Relaxed surfaces of Ca3W2Zn3O12 (Ia-3d)

Miller indices refer to the conventional cell with roughly a = 12.6 Å. A slab's termination, or an adsorbate's site, needn't be the most stable one. Unless it was free, the lattice is the bulk crystal's, which may come from another functional.

A (110) slab (24 Ca, 96 O, 16 W and 24 Zn atoms), relaxed in r2SCAN with the first 84 atoms held:
160
Lattice="10.8458 0 0 -3.6153 10.2255 0 0 0 32.5365" pbc="T T F"
O 0.94 2.73 11.743
O 0.868 7.495 11.743
O 6.777 3.654 11.938
O 5.876 6.572 11.938
Zn 4.519 0.639 12.342
Ca 4.519 4.474 12.342
Ca 8.134 5.752 12.342
Zn -2.711 9.586 12.342
O 3.408 2.202 12.446
O -1.6 8.024 12.446
O 8.831 1.865 12.64
O 3.823 8.361 12.64
O 6.363 0.992 12.747
O 6.291 9.234 12.747
O 2.261 4.414 13.255
O -0.453 5.811 13.255
W 1.808 2.556 13.449
W 7.231 2.556 13.449
W 0 7.669 13.449
W 5.423 7.669 13.449
O 1.354 0.699 13.644
O 0.453 9.527 13.644
O 8.098 4.121 14.152
O 4.555 6.105 14.152
O 5.63 3.248 14.258
O 7.023 6.977 14.258
O 0.207 2.911 14.453
O 1.6 7.314 14.453
Ca 9.942 0.639 14.556
Zn -0.904 4.474 14.556
Zn 2.711 5.752 14.556
Ca 2.711 9.586 14.556
O 7.684 1.459 14.961
O 4.97 8.766 14.961
O 2.676 2.383 15.155
O -0.868 7.843 15.155
Ca 2.711 0 15.663
Zn 4.519 2.556 15.663
Ca 6.327 5.113 15.663
Zn -2.711 7.669 15.663
O 4.97 0.76 16.171
O -3.162 9.465 16.171
O -0.622 5.051 16.366
O 2.43 5.174 16.366
Zn 8.134 1.917 16.77
Ca 0.904 3.195 16.77
Ca 0.904 7.03 16.77
Zn 4.519 8.308 16.77
O 9.978 1.391 16.873
O 2.676 8.835 16.873
O 4.801 3.834 17.068
O 7.853 6.391 17.068
O 7.853 3.773 17.175
O 4.801 6.452 17.175
O 1.6 1.046 17.682
O 0.207 9.179 17.682
W 0 0 17.877
W 5.423 0 17.877
W -1.808 5.113 17.877
W 3.615 5.113 17.877
O 7.023 1.046 18.072
O 5.63 9.179 18.072
O 2.43 3.773 18.58
O -0.622 6.452 18.58
O -0.622 3.834 18.686
O 2.43 6.391 18.686
O 4.555 1.391 18.881
O -2.747 8.835 18.881
Zn 2.711 1.917 18.984
Ca 6.327 3.195 18.984
Ca 6.327 7.03 18.984
Zn -0.904 8.308 18.984
O 4.801 5.051 19.389
O 7.853 5.174 19.389
O 10.393 0.76 19.583
O 2.261 9.465 19.583
Ca 8.134 0 20.091
Zn -0.904 2.556 20.091
Ca 0.904 5.113 20.091
Zn 2.711 7.669 20.091
O 8.098 2.383 20.599
O 4.555 7.843 20.599
O 2.261 1.459 20.793
O -0.453 8.766 20.793
O 6.631 0.036 7.463
O 6.022 10.19 7.463
O -1.001 3.895 7.875
O 2.809 6.331 7.875
Ca 8.228 1.753 8.028
Ca 4.426 8.473 8.028
Zn 0.68 3.176 8.15
Zn 1.128 7.05 8.15
O 1.086 1.383 8.302
O 4.297 1.424 8.257
O -2.49 8.801 8.257
O 0.722 8.842 8.302
W 5.373 0.139 8.804
W -3.565 10.087 8.804
O 7.554 4.031 8.873
O 5.099 6.195 8.873
O 2.084 4.072 9.077
O -0.276 6.153 9.077
W -1.75 4.958 9.26
W 3.558 5.267 9.26
O 6.649 1.342 9.725
O 9.576 1.276 9.745
O 3.078 8.95 9.745
O 6.004 8.883 9.725
Ca 2.709 1.757 10.022
O 4.507 3.829 9.986
O 8.147 6.396 9.986
Ca -0.901 8.469 10.022
Zn 6.316 3.148 10.117
Zn 6.337 7.078 10.117
O 4.258 0.056 10.515
O -2.45 10.17 10.515
O -1.244 4.257 10.832
O 3.051 5.968 10.832
Ca 8.134 0 11.136
Zn -0.796 2.264 11.227
Zn 2.604 7.962 11.227
Ca 0.904 5.113 11.46
Ca 4.506 0.658 21.139
Ca -2.698 9.568 21.139
O 5.594 2.858 21.226
Zn 4.525 4.45 21.174
Zn 8.128 5.775 21.174
O 7.059 7.367 21.226
O 0.178 3.245 21.5
O 1.63 6.981 21.5
O 2.683 4.143 21.666
O -0.876 6.082 21.666
O 6.802 0.67 22.099
O 5.851 9.555 22.099
W 1.749 2.644 22.335
W 7.177 2.57 22.325
W 0.059 7.581 22.335
W 5.477 7.655 22.325
O 7.616 4.398 22.396
O 5.038 5.827 22.396
O 0.933 0.936 23.037
O 0.875 9.29 23.037
Zn 9.887 0.853 23.081
Zn 2.766 9.372 23.081
O 3.394 1.85 23.167
O -1.586 8.375 23.167
O 8.784 2.273 23.357
O 3.87 7.952 23.357
Ca -0.955 4.407 23.565
Ca 2.762 5.819 23.565
O 1.289 3.542 23.844
O 0.519 6.683 23.844
O 6.164 2.734 23.875
O 6.489 7.491 23.875
Ca 2.711 0 24.1
Zn 4.266 3.11 24.208
Zn -2.459 7.115 24.208
Ca 6.327 5.113 24.346
O 4.157 4.752 24.91
O 8.497 5.474 24.91

A (110) slab (24 Ca, 96 O, 16 W and 24 Zn atoms), relaxed in r2SCAN with the first 88 atoms held:
160
Lattice="10.8458 0 0 -3.6153 10.2255 0 0 0 32.7311" pbc="T T F"
O 2.261 4.414 11.743
O -0.453 5.811 11.743
W 1.808 2.556 11.938
W 7.231 2.556 11.938
W 0 7.669 11.938
W 5.423 7.669 11.938
O 1.354 0.699 12.132
O 0.453 9.527 12.132
O 8.098 4.121 12.64
O 4.555 6.105 12.64
O 5.63 3.248 12.747
O 7.023 6.977 12.747
O 0.207 2.911 12.941
O 1.6 7.314 12.941
Ca 9.942 0.639 13.045
Zn -0.904 4.474 13.045
Zn 2.711 5.752 13.045
Ca 2.711 9.586 13.045
O 7.684 1.459 13.449
O 4.97 8.766 13.449
O 2.676 2.383 13.644
O -0.868 7.843 13.644
Ca 2.711 0 14.152
Zn 4.519 2.556 14.152
Ca 6.327 5.113 14.152
Zn -2.711 7.669 14.152
O 4.97 0.76 14.659
O -3.162 9.465 14.659
O -0.622 5.051 14.854
O 2.43 5.174 14.854
Zn 8.134 1.917 15.259
Ca 0.904 3.195 15.259
Ca 0.904 7.03 15.259
Zn 4.519 8.308 15.259
O 9.978 1.391 15.362
O 2.676 8.835 15.362
O 4.801 3.834 15.557
O 7.853 6.391 15.557
O 7.853 3.773 15.663
O 4.801 6.452 15.663
O 1.6 1.046 16.171
O 0.207 9.179 16.171
W 0 0 16.366
W 5.423 0 16.366
W -1.808 5.113 16.366
W 3.615 5.113 16.366
O 7.023 1.046 16.56
O 5.63 9.179 16.56
O 2.43 3.773 17.068
O -0.622 6.452 17.068
O -0.622 3.834 17.175
O 2.43 6.391 17.175
O 4.555 1.391 17.369
O -2.747 8.835 17.369
Zn 2.711 1.917 17.472
Ca 6.327 3.195 17.472
Ca 6.327 7.03 17.472
Zn -0.904 8.308 17.472
O 4.801 5.051 17.877
O 7.853 5.174 17.877
O 10.393 0.76 18.072
O 2.261 9.465 18.072
Ca 8.134 0 18.579
Zn -0.904 2.556 18.579
Ca 0.904 5.113 18.579
Zn 2.711 7.669 18.579
O 8.098 2.383 19.087
O 4.555 7.843 19.087
O 2.261 1.459 19.282
O -0.453 8.766 19.282
Ca 4.519 0.639 19.686
Zn 4.519 4.474 19.686
Zn 8.134 5.752 19.686
Ca -2.711 9.586 19.686
O 5.63 2.911 19.79
O 7.023 7.314 19.79
O 0.207 3.248 19.984
O 1.6 6.977 19.984
O 2.676 4.121 20.091
O -0.868 6.105 20.091
O 6.777 0.699 20.599
O 5.876 9.527 20.599
W 1.808 2.556 20.793
W 7.231 2.556 20.793
W 0 7.669 20.793
W 5.423 7.669 20.793
O 7.684 4.414 20.988
O 4.97 5.811 20.988
O -1.823 5.3 6.116
O 1.369 8.061 7.042
O 4.252 7.967 7.528
W 8.506 4.993 7.716
W 2.722 8.97 7.719
O 6.78 5.483 7.892
O 7.299 0.422 8.001
O 9.01 3.304 8.209
Zn 6.031 1.704 8.348
Zn 5.191 6.499 8.406
Ca -0.421 8.455 8.612
Ca 2.593 2.18 8.675
O 4.701 2.793 8.663
O 2.631 4.699 8.71
O -1.38 6.044 8.836
O 1.367 9.933 8.839
O 1.961 0.032 9.031
O 3.538 5.7 9.329
Zn 9.813 2.646 9.778
Zn 2.793 7.538 9.797
Ca 0.888 5.161 9.972
Ca 4.57 10.166 10.065
O 0.788 2.826 10.199
O 5.851 6.747 10.316
O 0.941 7.415 10.285
O 6.992 3.6 10.431
Ca 4.627 4.073 10.546
Zn 4.495 0.495 10.59
Zn -2.577 9.722 10.584
O 3.326 2.069 10.933
Ca 8.046 5.939 10.951
O -1.569 8.031 10.952
O 8.907 1.775 11.146
O 6.351 0.998 11.208
O 3.788 8.378 11.206
O 6.374 9.236 11.216
O 0.928 0.998 21.523
O -1.635 8.378 21.525
O 0.951 9.236 21.515
O 3.484 1.775 21.585
O 8.749 2.069 21.798
Ca 2.623 5.939 21.78
O 3.854 8.031 21.779
Zn 9.917 0.495 22.141
Zn 2.846 9.722 22.147
Ca -0.796 4.073 22.185
O 1.569 3.6 22.3
O 0.428 6.747 22.415
O 6.364 7.415 22.446
O 6.211 2.826 22.532
Ca -0.853 10.166 22.666
Ca 6.311 5.161 22.759
Zn -2.63 7.538 22.934
Zn 4.39 2.646 22.953
O -1.885 5.7 23.402
O 7.384 0.032 23.7
O 4.043 6.044 23.895
O 6.79 9.933 23.892
O 8.054 4.699 24.021
Ca 8.016 2.18 24.056
O -0.721 2.793 24.069
Ca 5.002 8.455 24.119
Zn -0.232 6.499 24.325
Zn 0.608 1.704 24.383
O 3.587 3.304 24.522
O 1.876 0.422 24.73
O 1.357 5.483 24.84
W 3.083 4.993 25.016
W -2.701 8.97 25.012
O -1.171 7.967 25.203
O 6.792 8.061 25.69
O 3.6 5.3 26.616

A (100) slab (24 Ca, 96 O, 16 W and 24 Zn atoms), relaxed in r2SCAN with the first 68 atoms held:
160
Lattice="12.5236 0 0 0 12.5236 0 0 0 27.9695" pbc="T T F"
O 1.778 0.359 11.785
O 10.745 5.903 11.785
O 4.483 6.621 11.785
O 8.04 12.164 11.785
O 11.889 1.778 12.06
O 0.634 4.483 12.06
O 6.896 8.04 12.06
O 5.628 10.745 12.06
W 0 0 12.419
W 6.262 0 12.419
Zn 3.131 1.565 12.419
Ca 9.393 1.565 12.419
Ca 3.131 4.696 12.419
Zn 9.393 4.696 12.419
W 0 6.262 12.419
W 6.262 6.262 12.419
Zn 3.131 7.827 12.419
Ca 9.393 7.827 12.419
Ca 3.131 10.958 12.419
Zn 9.393 10.958 12.419
O 6.896 1.778 12.778
O 5.628 4.483 12.778
O 11.889 8.04 12.778
O 0.634 10.745 12.778
O 4.483 0.359 13.054
O 8.04 5.903 13.054
O 1.778 6.621 13.054
O 10.745 12.164 13.054
O 2.497 2.772 13.772
O 10.027 3.49 13.772
O 3.765 9.034 13.772
O 8.758 9.752 13.772
Ca 0 3.131 13.985
Zn 6.262 3.131 13.985
Zn 0 9.393 13.985
Ca 6.262 9.393 13.985
O 0.359 0.634 14.198
O 12.164 5.628 14.198
O 5.903 6.896 14.198
O 6.621 11.889 14.198
O 9.034 1.352 14.916
O 3.49 4.909 14.916
O 9.752 7.614 14.916
O 2.772 11.171 14.916
O 4.909 2.497 15.191
O 7.614 3.765 15.191
O 1.352 8.758 15.191
O 11.171 10.027 15.191
Zn 1.565 0 15.55
Ca 4.696 0 15.55
Zn 7.827 0 15.55
Ca 10.958 0 15.55
W 3.131 3.131 15.55
W 9.393 3.131 15.55
Ca 1.565 6.262 15.55
Zn 4.696 6.262 15.55
Ca 7.827 6.262 15.55
Zn 10.958 6.262 15.55
W 3.131 9.393 15.55
W 9.393 9.393 15.55
O 11.171 2.497 15.909
O 1.352 3.765 15.909
O 7.614 8.758 15.909
O 4.909 10.027 15.909
O 2.772 1.352 16.185
O 9.752 4.909 16.185
O 3.49 7.614 16.185
O 9.034 11.171 16.185
O 8.545 8.584 7.521
O 3.978 10.202 7.521
O 10.388 2.467 7.621
O 2.136 3.795 7.621
Ca 0 3.131 7.859
Zn 6.262 3.131 8.099
Zn 0 9.393 8.114
O 2.772 7.812 8.39
O 9.752 10.973 8.39
O 3.578 1.572 8.579
O 7.713 2.214 8.554
O 4.811 4.048 8.554
O 8.945 4.69 8.579
O 11.097 8.469 8.599
O 1.427 10.317 8.599
W 9.172 9.269 8.966
W 3.351 9.516 8.966
W 9.526 2.949 9.134
W 2.997 3.313 9.134
Ca 4.67 6.373 9.412
Ca 7.853 12.413 9.412
Ca 1.616 0.012 9.499
Ca 10.908 6.25 9.499
Zn 4.447 0.267 9.619
O 1.287 2.431 9.586
O 11.236 3.831 9.586
Zn 8.076 5.995 9.619
O 4.892 8.729 9.646
O 7.631 10.056 9.646
O 9.736 1.177 9.915
O 2.787 5.084 9.915
Zn 1.959 6.968 9.896
Zn 10.565 11.817 9.896
O 9.067 7.562 10.005
O 3.457 11.223 10.005
O 5.996 0.675 10.518
O 6.528 5.587 10.518
O 0.241 6.856 10.536
O 12.283 11.929 10.536
Zn 6.262 9.393 10.818
O 3.712 2.844 10.949
Zn 0 3.131 10.897
O 8.812 3.417 10.949
O 2.359 8.831 10.877
O 10.165 9.954 10.877
Ca 6.262 3.131 11.025
Ca 0 9.393 11.013
O 12.182 7.005 16.789
O 0.341 11.78 16.789
O 6.586 0.584 16.885
O 5.938 5.678 16.885
Zn 6.262 9.393 17.176
Zn 0 3.131 17.308
O 9.961 9.101 17.341
Ca 0 9.393 17.281
O 2.563 9.684 17.341
O 8.777 2.852 17.365
Ca 6.262 3.131 17.364
O 3.747 3.41 17.365
O 10.646 0.397 17.794
O 1.878 5.865 17.794
O 8.125 6.679 17.856
O 4.398 12.106 17.856
O 0.733 1.642 18.138
O 11.79 4.62 18.138
Zn 9.221 1.386 18.428
Zn 3.303 4.876 18.428
Zn 9.656 7.626 18.394
O 5.427 8.161 18.386
O 7.097 10.624 18.386
Zn 2.867 11.16 18.394
Ca 2.983 1.453 18.532
Ca 9.541 4.809 18.532
Ca 3.098 7.706 18.486
Ca 9.425 11.079 18.486
W 6.14 0.003 18.818
W 0.11 6.268 18.82
W 6.384 6.259 18.818
W 12.414 12.517 18.82
O 0.814 7.978 18.948
O 11.709 10.808 18.948
O 5.459 1.656 19.093
O 7.065 4.606 19.093
O 7.924 0.387 19.322
O 4.599 5.875 19.322
O 10.833 6.643 19.4
O 1.691 12.142 19.4
Ca 6.262 9.393 20.052
O 11.688 0.705 20.217
O 0.835 5.557 20.217
O 6.981 7.201 20.223
O 5.542 11.585 20.223
